Relaxed structures from a DFT study of an adlayer of atomic P on Mo(110)

They can include metastable forms and reference structures, such as a clean host or a free molecule. Learned potentials proposed many of the starting structures, and made any amorphous part.

A slab (Mo64P20), relaxed in rev-vdW-DF2 with the first 32 atoms held:
84
Lattice="10.9074 0 0 -3.6358 10.2836 0 0 0 22.5" pbc="T T F"
Mo 0 0 6
Mo 2.727 0 6
Mo 5.454 0 6
Mo 8.181 0 6
Mo -0.909 2.571 6
Mo 1.818 2.571 6
Mo 4.545 2.571 6
Mo 7.272 2.571 6
Mo -1.818 5.142 6
Mo 0.909 5.142 6
Mo 3.636 5.142 6
Mo 6.363 5.142 6
Mo -2.727 7.713 6
Mo 0 7.713 6
Mo 2.727 7.713 6
Mo 5.454 7.713 6
Mo 0.909 1.285 8.226
Mo 3.636 1.285 8.226
Mo 6.363 1.285 8.226
Mo 9.089 1.285 8.226
Mo 0 3.856 8.226
Mo 2.727 3.856 8.226
Mo 5.454 3.856 8.226
Mo 8.181 3.856 8.226
Mo -0.909 6.427 8.226
Mo 1.818 6.427 8.226
Mo 4.545 6.427 8.226
Mo 7.272 6.427 8.226
Mo -1.818 8.998 8.226
Mo 0.909 8.998 8.226
Mo 3.636 8.998 8.226
Mo 6.363 8.998 8.226
Mo 5.493 0.029 10.449
Mo -0.909 2.571 10.437
Mo 4.545 2.571 10.444
Mo 3.597 5.113 10.449
Mo 0.003 7.703 10.395
Mo 5.45 7.722 10.395
Mo 0.032 0.023 10.451
Mo 1.817 2.568 10.492
Mo 7.273 2.574 10.491
Mo 0.945 5.146 10.461
Mo 9.057 5.119 10.452
Mo 6.402 5.152 10.451
Mo -2.726 7.713 10.482
Mo 2.727 7.713 10.463
Mo -0.948 10.274 10.451
Mo 4.508 10.279 10.461
Mo -0.905 6.454 12.539
Mo 4.559 6.46 12.487
Mo 0.896 8.964 12.486
Mo 6.36 8.97 12.537
Mo 3.635 1.282 12.57
Mo 9.102 1.293 12.567
Mo -0.01 3.847 12.566
Mo 5.458 3.858 12.568
Mo 0.935 1.322 12.938
Mo 8.155 3.821 12.935
Mo 1.853 6.441 12.869
Mo 7.277 6.437 12.856
Mo -1.825 8.99 12.853
Mo 3.6 8.987 12.869
Mo 6.365 1.311 12.957
Mo 2.727 3.834 12.956
P -0.91 2.573 14.444
P 4.544 2.573 14.438
P 0.037 7.723 14.389
P 5.413 7.708 14.389
P -1.844 5.568 14.549
P 7.291 9.858 14.547
P 8.177 0.407 14.606
P 0.912 4.737 14.603
P 3.736 5.562 14.559
P 1.716 9.865 14.556
P 2.804 0.422 14.733
P 6.279 4.725 14.732
P 7.262 6.678 15.447
P -1.807 8.752 15.445
P 2.044 6.782 15.473
P 3.413 8.647 15.473
P 6.547 1.635 15.56
P 1.192 1.695 15.576
P 2.545 3.511 15.56
P 7.897 3.453 15.575

A slab (Mo64P20), relaxed in rev-vdW-DF2 with the first 32 atoms held:
84
Lattice="10.9074 0 0 -3.6358 10.2836 0 0 0 22.5" pbc="T T F"
Mo 0 0 6
Mo 2.727 0 6
Mo 5.454 0 6
Mo 8.181 0 6
Mo -0.909 2.571 6
Mo 1.818 2.571 6
Mo 4.545 2.571 6
Mo 7.272 2.571 6
Mo -1.818 5.142 6
Mo 0.909 5.142 6
Mo 3.636 5.142 6
Mo 6.363 5.142 6
Mo -2.727 7.713 6
Mo 0 7.713 6
Mo 2.727 7.713 6
Mo 5.454 7.713 6
Mo 0.909 1.285 8.226
Mo 3.636 1.285 8.226
Mo 6.363 1.285 8.226
Mo 9.089 1.285 8.226
Mo 0 3.856 8.226
Mo 2.727 3.856 8.226
Mo 5.454 3.856 8.226
Mo 8.181 3.856 8.226
Mo -0.909 6.427 8.226
Mo 1.818 6.427 8.226
Mo 4.545 6.427 8.226
Mo 7.272 6.427 8.226
Mo -1.818 8.998 8.226
Mo 0.909 8.998 8.226
Mo 3.636 8.998 8.226
Mo 6.363 8.998 8.226
Mo 0.01 0.028 10.414
Mo 9.081 5.089 10.41
Mo 0.021 7.705 10.353
Mo 5.449 7.713 10.369
Mo -0.935 10.269 10.428
Mo 5.48 0.037 10.455
Mo 8.157 0.009 10.51
Mo 1.818 2.59 10.473
Mo 4.553 2.566 10.478
Mo 7.251 2.566 10.509
Mo 9.985 2.575 10.466
Mo 3.6 5.129 10.466
Mo 6.389 5.141 10.474
Mo 0.937 5.153 10.471
Mo 2.736 7.729 10.519
Mo 8.163 7.721 10.451
Mo -0.91 6.466 12.441
Mo 4.577 6.528 12.504
Mo 6.32 8.949 12.497
Mo 0.858 9.004 12.467
Mo 9.084 1.264 12.639
Mo 0.922 1.235 12.654
Mo 3.576 1.286 12.654
Mo 0.037 3.872 12.698
Mo 2.744 3.921 12.749
Mo 5.423 3.898 12.677
Mo -1.858 8.912 12.693
Mo 7.366 6.329 12.765
Mo 8.143 3.781 12.87
Mo 6.348 1.257 13.004
Mo 3.438 8.936 13.21
Mo 1.874 6.567 13.278
P -0.154 7.768 14.299
P -1.421 5.238 14.412
P 5.628 7.629 14.355
P 7.269 9.934 14.434
P 4.333 2.667 14.495
P 3.761 5.594 14.523
P -0.316 2.298 14.566
P 1.431 9.994 14.595
P 8.097 0.455 14.702
P 2.453 0.566 14.719
P 6.505 4.684 14.741
P 1.095 4.785 14.694
P 2.396 7.97 15.282
P 8.067 3.359 15.439
P 7.268 6.632 15.404
P -1.816 8.806 15.429
P 6.512 1.676 15.597
P 4.385 8.773 15.818
P 2.62 3.625 15.863
P 1.329 1.873 16.154
